Relaxed structures: P63/mmc LaSeF(10-10) on P4mm BaTiO3(100)

1 cell of LaSeF(10-10) on 2 of BaTiO3(100), with [1-210] along [001]; the film is strained by −2.9% and −4.0% in the plane and +3.2% along its normal. The learned potential PET-MAD placed the film on the substrate, for up to three pairs of terminations. DFT then relaxed up to 6 Å on each side of the interface, with the rest of the substrate held and the rest of the film rigid, and the same atoms of each slab alone.

The interface (10 Ba, 10 F, 10 La, 30 O, 10 Se and 10 Ti atoms), relaxed in r2SCAN+rVV10:
80
Lattice="0 4.0379 0 -7.9523 0 0 0 0 53.76" pbc="T T F"
O -5.971 1.968 7.137
O -1.995 1.968 7.137
Ba -7.943 0.02 7.182
Ba -3.966 0.02 7.182
O -3.985 1.98 9.048
O -0.009 1.98 9.048
Ti -5.949 2.074 9.03
Ti -1.972 2.074 9.03
O -5.966 3.969 9.04
O -1.99 3.969 9.04
Ba -7.949 0.014 11.087
Ba -3.973 0.014 11.087
O -5.966 1.972 11.077
O -1.99 1.972 11.077
O -3.976 1.974 13.048
O 0 1.974 13.048
Ti -5.964 2.087 13.048
Ti -1.988 2.087 13.048
O -5.964 3.953 13.048
O -1.988 3.953 13.048
Ba -3.976 0.013 15.036
Ba 0 0.013 15.036
O -5.964 1.974 15.036
O -1.988 1.974 15.036
O -3.976 1.974 17.024
O 0 1.974 17.024
Ti -5.964 2.087 17.024
Ti -1.988 2.087 17.024
O -5.964 3.953 17.024
O -1.988 3.953 17.024
Ba -3.976 0.013 19.012
Ba 0 0.013 19.012
O -5.964 1.974 19.012
O -1.988 1.974 19.012
O -7.909 1.969 20.997
O -3.928 1.97 20.994
Ti -6.035 2.099 20.984
Ti -2.051 2.099 20.986
O -5.95 3.944 20.997
O -1.97 3.941 21.001
Ba -4.002 0.008 23.038
O -5.927 1.972 22.975
O -1.962 1.968 22.993
Ba -0.023 0.007 23.075
O -7.829 1.942 24.931
O -3.906 1.94 24.945
Ti -6.034 2.099 24.863
Ti -2.11 2.082 24.892
O -5.907 3.903 24.978
O -1.946 3.902 25.102
F -1.758 1.884 26.841
La -1.549 3.911 28.013
Se -7.42 1.898 29.023
Se -3.575 1.898 29.226
La -5.541 3.918 30.403
F -1.48 3.917 30.433
F -5.585 1.899 31.674
La -1.552 1.899 31.705
Se -7.529 3.918 32.942
Se -3.549 3.918 32.912
La -5.537 1.9 34.142
F -1.566 1.899 34.2
F -5.541 3.919 35.419
La -1.561 3.918 35.476
Se -7.526 1.902 36.689
Se -3.549 1.901 36.691
La -5.537 3.919 37.899
F -1.566 3.918 37.957
F -5.541 1.901 39.177
La -1.561 1.899 39.234
Se -7.527 3.92 40.442
Se -3.552 3.92 40.445
La -5.539 1.903 41.666
F -1.561 1.899 41.69
F -5.546 3.921 42.94
La -1.562 3.919 42.98
Se -7.58 1.901 44.216
Se -3.508 1.901 44.206
La -5.54 3.912 45.359
F -5.535 1.891 46.649

The strained slab of P63/mmc LaSeF(10-10) alone (10 F, 10 La and 10 Se atoms), relaxed in r2SCAN+rVV10:
30
Lattice="0 4.0379 0 -7.9523 0 0 0 0 33.6" pbc="T T F"
F -1.547 1.906 6.837
La -1.549 3.926 8.123
Se -3.592 1.909 9.249
Se -7.458 1.909 9.254
La -5.524 3.928 10.528
F -1.549 3.926 10.535
F -5.524 1.91 11.792
La -1.548 1.908 11.809
Se -7.514 3.927 13.033
Se -3.534 3.927 13.033
La -5.522 1.909 14.252
F -1.551 1.908 14.31
F -5.527 3.928 15.53
La -1.546 3.927 15.586
Se -7.512 1.911 16.799
Se -3.535 1.91 16.801
La -5.522 3.928 18.01
F -1.551 3.927 18.067
F -5.527 1.909 19.287
La -1.546 1.908 19.344
Se -7.513 3.928 20.552
Se -3.538 3.928 20.556
La -5.525 1.911 21.776
F -1.546 1.908 21.801
F -5.532 3.93 23.05
La -1.548 3.928 23.09
Se -7.566 1.91 24.326
Se -3.494 1.91 24.316
La -5.526 3.921 25.47
F -5.521 1.899 26.759

The interface (10 Ba, 10 F, 10 La, 30 O, 10 Se and 10 Ti atoms), relaxed in r2SCAN+rVV10:
80
Lattice="0 4.0379 0 -7.9523 0 0 0 0 53.76" pbc="T T F"
O -7.856 1.929 7.229
O -3.88 1.929 7.229
O -5.917 3.887 7.251
O -1.941 3.887 7.251
Ti -6.04 2.096 7.362
Ti -2.064 2.096 7.362
Ba -3.995 0.009 9.162
Ba -0.019 0.009 9.162
O -5.942 1.966 9.242
O -1.966 1.966 9.242
O -7.904 1.962 11.229
O -3.928 1.962 11.229
Ti -6.033 2.101 11.247
Ti -2.057 2.101 11.247
O -5.945 3.935 11.232
O -1.969 3.935 11.232
Ba -3.976 0.013 13.215
Ba 0 0.013 13.215
O -5.964 1.974 13.215
O -1.988 1.974 13.215
O -3.976 1.974 15.203
O 0 1.974 15.203
Ti -5.964 2.087 15.203
Ti -1.988 2.087 15.203
O -5.964 3.953 15.203
O -1.988 3.953 15.203
Ba -3.976 0.013 17.191
Ba 0 0.013 17.191
O -5.964 1.974 17.191
O -1.988 1.974 17.191
O -3.976 1.974 19.18
O 0 1.974 19.18
Ti -5.964 2.087 19.18
Ti -1.988 2.087 19.18
O -5.964 3.953 19.18
O -1.988 3.953 19.18
Ba -3.971 0.011 21.146
Ba -0.011 0.011 21.145
O -5.965 1.969 21.142
O -1.989 1.979 21.18
O -5.968 3.969 23.122
O -3.959 1.982 23.184
O -0.017 1.981 23.185
Ti -5.976 2.069 23.166
Ti -1.998 2.083 23.218
O -1.991 3.962 23.216
O -5.964 1.979 25.038
Ba -7.889 0.008 25.058
Ba -4.063 0.005 25.055
O -1.989 1.981 25.203
F -2.007 4.005 26.769
La -2.013 1.99 27.831
Se -7.88 4.011 28.947
Se -4.113 4.011 28.929
La -5.991 1.993 30.248
F -2.026 1.993 30.299
F -5.992 4.012 31.527
La -2.02 4.012 31.546
Se -4.005 1.993 32.773
Se -0.036 1.993 32.771
La -5.996 4.013 33.987
F -2.025 4.011 34.045
F -6 1.994 35.265
La -2.02 1.993 35.321
Se -4.009 4.013 36.536
Se -0.033 4.014 36.534
La -5.996 1.994 37.745
F -2.025 1.993 37.802
F -6 4.013 39.022
La -2.02 4.011 39.079
Se -4.012 1.994 40.291
Se -0.034 1.994 40.287
La -5.998 4.015 41.511
F -2.02 4.011 41.536
F -6.006 1.996 42.785
La -2.022 1.994 42.825
Se -3.968 4.013 44.051
Se -0.087 4.013 44.061
La -5.999 1.986 45.205
F -5.995 4.003 46.494
